Relaxed point defects in Er6PtBr10 (P-1)

Each is one defect in a periodic cell, named by the atoms that it adds and removes. Nearby atoms may have rearranged, and its site needn't be the most stable one. Unless it was free, the lattice is the bulk crystal's, which may come from another functional.

Pt in place of one Br atom (Br29Er18Pt4, charge -2, atomic moments summing to 0.7 μB), relaxed in r2SCAN+rVV10:
51
Lattice="-3.5308 5.4036 8.2582 -6.0227 3.2587 -8.2884 -11.8558 -8.5612 0.0783" pbc="T T T"
Pt -17.874 -5.292 -8.199
Br -13.095 -0.543 -6.781
Er -15.773 -4.67 -6.701
Er -7.109 2.098 -6.175
Br -13.219 -4.204 -5.249
Br -4.855 2.493 -4.428
Br -8.355 0.832 -3.874
Br -11.818 -1.028 -3.137
Br -18.855 -1.097 -2.902
Br -8.381 -3.081 -2.367
Br -15.401 -3.069 -2.278
Br -10.736 5.566 -2.329
Er -6.189 1.159 -2.113
Er -13.182 1.259 -2.091
Br -12.012 -4.881 -1.555
Br -7.198 3.838 -1.495
Er -16.272 -0.598 -1.43
Er -9.49 -0.698 -1.274
Er -6.269 -2.32 -0.801
Er -13.052 -2.244 -0.753
Br -3.594 1.835 -0.751
Br -10.683 2.051 -0.806
Er -8.534 6.347 -0.804
Br -17.77 1.893 -0.675
Pt -7.196 0.024 0.004
Pt -14.191 0.07 0.043
Br -3.614 -1.823 0.741
Er -12.87 -6.209 0.836
Br -17.827 -1.762 0.813
Pt -10.78 -1.758 0.762
Er -8.194 2.342 0.804
Er -15.143 2.391 0.89
Br -14.231 -3.745 1.513
Er -11.942 0.562 1.492
Er -5.123 0.612 1.508
Br -9.462 4.911 1.494
Er -15.217 -1.114 2.15
Er -8.442 -1.145 2.062
Br -10.644 -5.403 2.316
Br -12.937 3.186 2.298
Br -5.956 3.161 2.272
Br -2.536 1.197 2.95
Br -9.564 1.39 3.112
Br -13.064 -0.714 3.945
Br -6.054 -0.656 3.874
Br -16.522 -2.456 4.457
Br -9.46 -2.399 4.533
Br -8.166 4.264 5.317
Er -14.29 -1.991 6.239
Br -8.307 0.614 6.839
Er -5.628 4.8 6.768

Br in place of one Er atom (Br31Er17Pt3, charge +2), loosely relaxed in r2SCAN+rVV10:
51
Lattice="-3.5308 5.4036 8.2582 -6.0227 3.2587 -8.2884 -11.8558 -8.5612 0.0783" pbc="T T T"
Pt -5.996 3.209 -8.091
Er -15.644 -4.558 -6.461
Er -6.905 1.987 -5.625
Br -8.323 4.449 -5.199
Br -13.116 -4.137 -5.132
Br -9.35 1.134 -4.389
Br -4.604 2.63 -4.302
Br -11.857 -1.039 -2.998
Br -18.976 -1.072 -2.747
Br -6.638 0.366 -2.603
Br -8.425 -2.88 -2.296
Br -15.465 -3.007 -2.248
Br -10.537 5.515 -2.202
Er -13.285 1.316 -2.071
Er -9.257 -0.263 -1.947
Br -11.924 -4.866 -1.377
Er -16.375 -0.542 -1.437
Br -7.264 3.911 -1.288
Er -6.012 -2.094 -1.135
Er -13.264 -2.227 -0.777
Br -10.673 1.984 -0.755
Br -3.441 1.65 -0.607
Br -17.842 1.961 -0.62
Er -8.538 6.358 -0.558
Pt -14.278 0.094 0.053
Pt -7.125 0.089 0.076
Br -3.646 -1.935 0.529
Br -10.675 -1.708 0.576
Er -8.095 2.387 0.816
Er -12.844 -6.349 0.887
Br -17.87 -1.673 0.9
Er -15.269 2.419 0.891
Br -7.013 -3.504 1.265
Br -14.138 -3.754 1.497
Er -12.149 0.696 1.503
Er -4.811 0.464 1.66
Br -9.468 4.878 1.712
Er -8.322 -1.152 2.049
Br -5.734 2.998 2.139
Er -15.253 -1.145 2.172
Br -13.033 3.181 2.307
Br -10.683 -5.378 2.372
Br -9.636 1.217 2.926
Br -13.022 -0.727 3.917
Br -6.349 -0.361 3.902
Br -9.464 -2.452 4.44
Br -16.46 -2.45 4.537
Br -7.668 3.64 5.102
Er -14.273 -1.951 6.253
Er -5.659 4.664 6.728
Br -8.553 0.562 6.817

Br in place of one Er atom (Br31Er17Pt3, charge -2), relaxed in r2SCAN+rVV10:
51
Lattice="-3.5308 5.4036 8.2582 -6.0227 3.2587 -8.2884 -11.8558 -8.5612 0.0783" pbc="T T T"
Pt -6.009 3.238 -8.205
Er -15.816 -4.637 -6.601
Er -7.061 2.126 -5.998
Br -13.219 -4.134 -5.179
Br -4.829 2.68 -4.385
Br -9.204 1.204 -4.178
Br -11.797 -1.046 -2.946
Br -18.855 -1.096 -2.849
Br -6.52 0.187 -2.549
Br -8.452 -3.025 -2.287
Br -15.444 -3.049 -2.192
Br -10.518 5.448 -2.203
Er -13.231 1.287 -2.047
Er -9.119 -0.317 -1.783
Br -11.949 -4.785 -1.472
Er -16.351 -0.553 -1.411
Br -7.187 3.867 -1.349
Er -6.067 -2.155 -1.067
Er -13.215 -2.229 -0.738
Br -3.536 1.726 -0.707
Br -17.818 1.928 -0.655
Br -10.716 1.978 -0.704
Er -8.463 6.308 -0.642
Pt -14.253 0.085 0.069
Pt -7.158 0.064 0.131
Br -10.671 -1.705 0.628
Br -3.581 -1.876 0.671
Er -12.934 -6.27 0.823
Er -8.051 2.455 0.836
Br -17.798 -1.715 0.894
Er -15.287 2.404 0.879
Br -7.049 -3.668 1.379
Er -4.959 0.611 1.531
Er -12.142 0.713 1.528
Br -14.123 -3.675 1.569
Br -9.451 4.906 1.708
Er -8.24 -1.166 2.036
Er -15.28 -1.091 2.192
Br -5.717 3.206 2.174
Br -10.679 -5.328 2.275
Br -13.06 3.211 2.332
Br -9.649 1.198 2.96
Br -2.46 1.301 3.023
Br -13.033 -0.712 3.921
Br -6.291 -0.391 3.914
Br -9.429 -2.485 4.482
Br -16.49 -2.436 4.498
Br -7.591 3.51 5.211
Er -14.313 -2.032 6.296
Br -8.528 0.522 6.838
Er -5.582 4.689 6.796

Br in place of one Er atom (Br31Er17Pt3, charge +1, atomic moments summing to 0.8 μB), loosely relaxed in r2SCAN+rVV10:
51
Lattice="-3.5308 5.4036 8.2582 -6.0227 3.2587 -8.2884 -11.8558 -8.5612 0.0783" pbc="T T T"
Pt -6.015 3.232 -8.17
Er -15.794 -4.58 -6.56
Er -7.023 2.092 -5.876
Br -13.213 -4.146 -5.164
Br -4.783 2.635 -4.383
Br -9.268 1.176 -4.228
Br -11.788 -1.057 -2.962
Br -18.901 -1.089 -2.834
Br -6.554 0.212 -2.553
Br -8.402 -2.974 -2.258
Br -15.487 -3.043 -2.213
Br -10.542 5.426 -2.228
Er -13.247 1.276 -2.044
Er -9.174 -0.326 -1.876
Br -11.941 -4.822 -1.438
Er -16.367 -0.545 -1.43
Br -7.23 3.833 -1.338
Er -5.996 -2.186 -1.123
Er -13.269 -2.252 -0.767
Br -3.478 1.682 -0.652
Br -10.629 1.946 -0.714
Er -8.496 6.304 -0.673
Br -17.841 1.948 -0.634
Pt -14.265 0.079 0.06
Pt -7.125 0.11 0.094
Br -10.616 -1.68 0.572
Br -3.648 -1.854 0.662
Er -12.872 -6.246 0.89
Br -17.869 -1.688 0.888
Er -15.272 2.394 0.905
Er -8.09 2.513 0.87
Br -6.968 -3.564 1.358
Br -14.162 -3.702 1.542
Er -12.161 0.698 1.525
Er -4.92 0.614 1.589
Br -9.479 4.9 1.693
Er -8.259 -1.169 2.066
Er -15.282 -1.108 2.185
Br -5.748 3.158 2.166
Br -10.67 -5.321 2.349
Br -13.033 3.203 2.328
Br -9.624 1.211 2.944
Br -2.472 1.258 3.037
Br -13.029 -0.722 3.922
Br -6.297 -0.368 3.889
Br -16.481 -2.454 4.53
Br -9.428 -2.444 4.452
Br -7.606 3.526 5.156
Er -14.288 -1.999 6.27
Br -8.502 0.546 6.849
Er -5.574 4.642 6.776

Br in place of one Er atom (Br31Er17Pt3, charge -1, atomic moments summing to 0.8 μB), loosely relaxed in r2SCAN+rVV10:
51
Lattice="-3.5308 5.4036 8.2582 -6.0227 3.2587 -8.2884 -11.8558 -8.5612 0.0783" pbc="T T T"
Pt -5.997 3.231 -8.202
Er -15.809 -4.641 -6.587
Er -7.03 2.121 -6
Br -13.217 -4.136 -5.174
Br -4.817 2.645 -4.378
Br -9.224 1.21 -4.185
Br -18.856 -1.094 -2.858
Br -11.796 -1.044 -2.946
Br -6.538 0.181 -2.545
Br -15.454 -3.036 -2.217
Br -8.425 -2.967 -2.21
Br -10.523 5.446 -2.21
Er -13.245 1.283 -2.046
Er -9.16 -0.273 -1.827
Br -11.958 -4.785 -1.467
Er -16.363 -0.548 -1.415
Br -7.199 3.825 -1.349
Er -5.99 -2.152 -1.054
Er -13.245 -2.24 -0.743
Br -3.557 1.711 -0.681
Br -10.706 1.989 -0.706
Er -8.45 6.305 -0.664
Br -17.819 1.938 -0.643
Pt -14.261 0.087 0.067
Pt -7.139 0.094 0.103
Br -10.65 -1.685 0.609
Br -3.575 -1.877 0.672
Er -12.919 -6.273 0.828
Er -8.12 2.466 0.821
Br -17.797 -1.728 0.89
Er -15.29 2.396 0.896
Br -7.006 -3.608 1.38
Er -12.16 0.703 1.537
Br -14.137 -3.684 1.564
Er -4.919 0.584 1.554
Br -9.454 4.881 1.693
Er -8.244 -1.149 2.037
Er -15.283 -1.096 2.193
Br -5.784 3.129 2.174
Br -10.675 -5.331 2.28
Br -13.052 3.206 2.341
Br -9.641 1.202 2.96
Br -2.472 1.275 3.023
Br -13.032 -0.705 3.926
Br -6.298 -0.382 3.902
Br -16.491 -2.45 4.49
Br -9.424 -2.463 4.464
Br -7.591 3.517 5.213
Er -14.312 -2.027 6.298
Br -8.526 0.529 6.849
Er -5.556 4.695 6.787

Br in place of one Pt atom (Br31Er18Pt2, charge +1), relaxed in r2SCAN+rVV10:
51
Lattice="-3.5308 5.4036 8.2582 -6.0227 3.2587 -8.2884 -11.8558 -8.5612 0.0783" pbc="T T T"
Br -13.081 -0.484 -6.777
Er -15.741 -4.736 -6.749
Er -7.088 2.075 -6.179
Br -16.712 -2.296 -5.954
Br -13.321 -4.217 -5.244
Br -4.871 2.54 -4.515
Br -11.97 2.536 -4.402
Br -8.269 0.814 -3.878
Br -18.98 -1.066 -2.908
Br -11.76 -1.116 -2.948
Br -15.481 -3.097 -2.255
Br -8.317 -3.075 -2.287
Er -13.233 1.223 -2.069
Er -6.063 1.239 -2.099
Er -16.364 -0.589 -1.486
Er -9.226 -0.575 -1.492
Br -7.25 3.861 -1.497
Br -11.859 -4.836 -1.4
Er -13.27 -2.279 -0.765
Er -6.112 -2.287 -0.802
Er -8.513 6.338 -0.787
Br -17.896 1.902 -0.702
Br -10.696 1.903 -0.72
Br -3.496 1.902 -0.737
Pt -14.293 0.042 0.046
Pt -7.111 0.053 0.002
Br -9.551 8.658 -0.03
Br -3.51 -1.81 0.749
Er -12.893 -6.244 0.835
Br -17.909 -1.81 0.784
Br -10.711 -1.81 0.767
Er -15.297 2.38 0.849
Er -8.137 2.373 0.811
Br -9.546 4.929 1.449
Br -14.154 -3.765 1.545
Er -12.178 0.669 1.54
Er -5.038 0.682 1.534
Er -15.342 -1.146 2.146
Er -8.174 -1.129 2.115
Br -13.091 3.168 2.333
Br -5.924 3.189 2.299
Br -9.644 1.21 2.995
Br -2.423 1.16 2.957
Br -13.138 -0.72 3.925
Br -9.438 -2.442 4.448
Br -16.534 -2.448 4.562
Br -8.084 4.31 5.293
Br -4.694 2.387 6.002
Er -14.318 -1.982 6.227
Br -8.326 0.578 6.825
Er -5.663 4.828 6.797

Br in place of one Pt atom (Br31Er18Pt2, charge -1, atomic moments summing to 1.4 μB), relaxed in r2SCAN+rVV10:
51
Lattice="-3.5308 5.4036 8.2582 -6.0227 3.2587 -8.2884 -11.8558 -8.5612 0.0783" pbc="T T T"
Br -9.58 1.374 -7.54
Br -13.074 -0.459 -6.777
Er -7.156 2.103 -6.243
Br -16.621 -2.445 -6.057
Br -13.25 -4.173 -5.051
Br -4.879 2.54 -4.608
Br -11.995 2.532 -4.419
Br -8.258 0.806 -3.896
Br -11.8 -1.114 -2.927
Br -8.296 -3.013 -2.348
Br -15.67 -3.004 -2.211
Br -10.619 5.715 -2.234
Er -13.348 1.202 -2.083
Er -6.025 1.234 -2.135
Er -9.23 -0.547 -1.5
Br -7.23 3.838 -1.533
Br -11.894 -4.862 -1.369
Er -16.666 -0.484 -1.223
Er -13.418 -2.296 -0.805
Er -6.095 -2.278 -0.814
Br -3.533 1.951 -0.759
Er -8.353 6.404 -0.791
Br -10.728 1.895 -0.738
Pt -14.327 0.027 0.044
Pt -7.106 0.056 -0.021
Br -21.229 0.122 0.141
Br -10.729 -1.782 0.731
Er -12.929 -6.307 0.841
Er -15.431 2.304 0.843
Er -8.127 2.379 0.774
Br -17.87 -2.18 1.027
Er -18.846 0.57 1.304
Br -9.527 4.948 1.397
Br -14.15 -3.784 1.544
Er -4.999 0.636 1.494
Er -12.243 0.673 1.518
Er -8.203 -1.13 2.094
Er -15.424 -1.108 2.156
Br -13.168 3.16 2.319
Br -5.947 3.072 2.378
Br -9.653 1.234 2.952
Br -2.449 1.163 3.018
Br -13.156 -0.705 3.898
Br -9.481 -2.443 4.428
Br -16.469 -2.46 4.634
Br -12.955 -4.342 5.228
Br -8.016 4.322 5.334
Er -14.215 -2.01 6.259
Br -8.295 0.591 6.858
Er -5.583 4.883 6.934
Br -11.832 -0.979 7.422

Br in place of one Pt atom (Br31Er18Pt2, charge -3, atomic moments summing to 1.5 μB), relaxed in r2SCAN+rVV10:
51
Lattice="-3.5308 5.4036 8.2582 -6.0227 3.2587 -8.2884 -11.8558 -8.5612 0.0783" pbc="T T T"
Br -9.58 1.021 -7.418
Br -13.079 -0.462 -6.78
Er -7.259 2.136 -6.259
Br -16.749 -2.486 -6.057
Br -13.332 -4.172 -5.093
Br -8.467 4.429 -5.111
Br -4.939 2.547 -4.647
Br -11.941 2.514 -4.386
Br -8.232 0.783 -3.867
Br -11.793 -1.16 -2.89
Br -8.223 -3.003 -2.319
Br -15.698 -2.902 -2.265
Er -13.328 1.183 -2.075
Er -5.932 1.198 -2.126
Er -9.165 -0.545 -1.467
Br -7.22 3.858 -1.521
Br -11.909 -4.877 -1.318
Er -2.426 -0.454 -1.217
Er -16.759 -0.448 -1.176
Br -3.526 2.282 -1.019
Er -13.458 -2.307 -0.789
Er -5.953 -2.21 -0.798
Er -8.31 6.458 -0.802
Br -10.721 1.863 -0.714
Pt -7.06 0.07 -0.01
Br -9.552 8.659 -0.032
Pt -14.344 0.022 0.057
Er -13.097 -6.364 0.849
Br -10.684 -1.77 0.761
Er -15.452 2.302 0.846
Er -7.947 2.399 0.837
Br -17.881 -2.189 1.065
Er -4.645 0.543 1.223
Er -18.981 0.547 1.265
Br -9.498 4.969 1.364
Er -12.24 0.638 1.514
Br -14.186 -3.764 1.569
Er -8.078 -1.09 2.122
Er -15.475 -1.104 2.173
Br -5.707 2.995 2.312
Br -13.182 3.096 2.366
Br -9.612 1.253 2.937
Br -13.174 -0.69 3.914
Br -9.466 -2.42 4.434
Br -16.466 -2.454 4.694
Br -8.074 4.266 5.14
Br -12.937 -4.336 5.159
Br -4.659 2.579 6.103
Er -14.144 -2.043 6.306
Br -8.325 0.555 6.83
Br -11.826 -0.926 7.467

Br in place of one Pt atom (Br31Er18Pt2, charge -2, atomic moments summing to 0.8 μB), relaxed in r2SCAN+rVV10:
51
Lattice="-3.5308 5.4036 8.2582 -6.0227 3.2587 -8.2884 -11.8558 -8.5612 0.0783" pbc="T T T"
Br -9.577 1.043 -7.39
Er -15.724 -4.826 -6.944
Br -13.09 -0.466 -6.758
Er -7.21 2.138 -6.26
Br -13.39 -4.211 -5.233
Br -8.451 4.429 -5.124
Br -4.936 2.541 -4.621
Br -11.965 2.513 -4.367
Br -8.23 0.788 -3.87
Br -11.803 -1.163 -2.893
Br -8.238 -3.042 -2.279
Br -15.632 -2.93 -2.285
Er -13.31 1.183 -2.062
Er -5.963 1.196 -2.115
Er -9.164 -0.556 -1.475
Br -7.182 3.873 -1.494
Br -11.904 -4.886 -1.333
Er -16.661 -0.485 -1.312
Er -2.53 -0.479 -1.228
Br -3.53 2.259 -0.998
Er -13.413 -2.295 -0.764
Er -5.976 -2.216 -0.782
Er -8.304 6.458 -0.827
Br -10.719 1.858 -0.723
Pt -7.075 0.066 0.001
Pt -14.371 0.033 0.079
Br -10.694 -1.791 0.759
Er -13.078 -6.361 0.852
Er -15.346 2.372 0.878
Er -7.949 2.4 0.851
Br -17.846 -2.023 1.003
Er -4.686 0.548 1.252
Br -9.474 4.976 1.348
Er -12.206 0.624 1.498
Br -14.183 -3.756 1.572
Er -8.087 -1.087 2.129
Br -10.764 -5.665 2.239
Er -15.403 -1.137 2.218
Br -5.706 3.045 2.292
Br -13.106 3.097 2.383
Br -9.628 1.242 2.944
Br -13.117 -0.686 3.925
Br -9.494 -2.422 4.476
Br -16.447 -2.446 4.688
Br -12.908 -4.346 5.148
Br -8.13 4.253 5.123
Br -4.679 2.569 6.1
Er -14.089 -2.048 6.296
Br -8.311 0.559 6.837
Br -11.792 -1.039 7.595
Br -3.644 5.371 8.119

Br in place of one Pt atom (Br31Er18Pt2, charge -4, atomic moments summing to 0.7 μB), relaxed in r2SCAN+rVV10:
51
Lattice="-3.5308 5.4036 8.2582 -6.0227 3.2587 -8.2884 -11.8558 -8.5612 0.0783" pbc="T T T"
Br -9.529 0.986 -7.364
Br -13.034 -0.452 -6.76
Er -7.234 2.151 -6.258
Br -16.763 -2.474 -6.057
Br -13.352 -4.171 -5.088
Br -8.462 4.425 -5.117
Br -4.93 2.554 -4.637
Br -11.981 2.506 -4.338
Br -8.159 0.78 -3.854
Br -11.825 -1.166 -2.887
Br -8.147 -2.981 -2.323
Br -15.712 -2.866 -2.288
Er -13.344 1.192 -2.063
Er -5.82 1.106 -2.045
Er -9.14 -0.556 -1.484
Br -7.217 3.857 -1.508
Br -11.902 -4.869 -1.321
Er -2.508 -0.466 -1.257
Er -16.781 -0.433 -1.17
Br -3.468 2.341 -1.049
Er -13.477 -2.303 -0.789
Er -5.826 -2.095 -0.786
Er -8.303 6.448 -0.8
Br -10.75 1.849 -0.719
Pt -7.122 0.089 0.038
Pt -14.366 0.022 0.063
Br -10.704 -1.782 0.747
Er -13.098 -6.386 0.837
Er -15.472 2.308 0.853
Er -7.925 2.421 0.87
Br -17.891 -2.186 1.067
Er -4.643 0.527 1.17
Er -19.031 0.549 1.266
Br -9.51 4.972 1.355
Er -12.247 0.629 1.501
Br -14.174 -3.762 1.571
Er -8.09 -1.112 2.132
Er -15.497 -1.1 2.174
Br -5.664 3.006 2.306
Br -13.202 3.062 2.398
Br -9.644 1.239 2.932
Br -13.186 -0.683 3.912
Br -9.503 -2.417 4.456
Br -16.457 -2.457 4.679
Br -8.09 4.2 4.984
Br -12.944 -4.332 5.157
Br -4.66 2.57 6.096
Er -14.136 -2.038 6.309
Br -8.348 0.558 6.85
Br -11.836 -0.909 7.475
Br -3.567 5.38 8.205
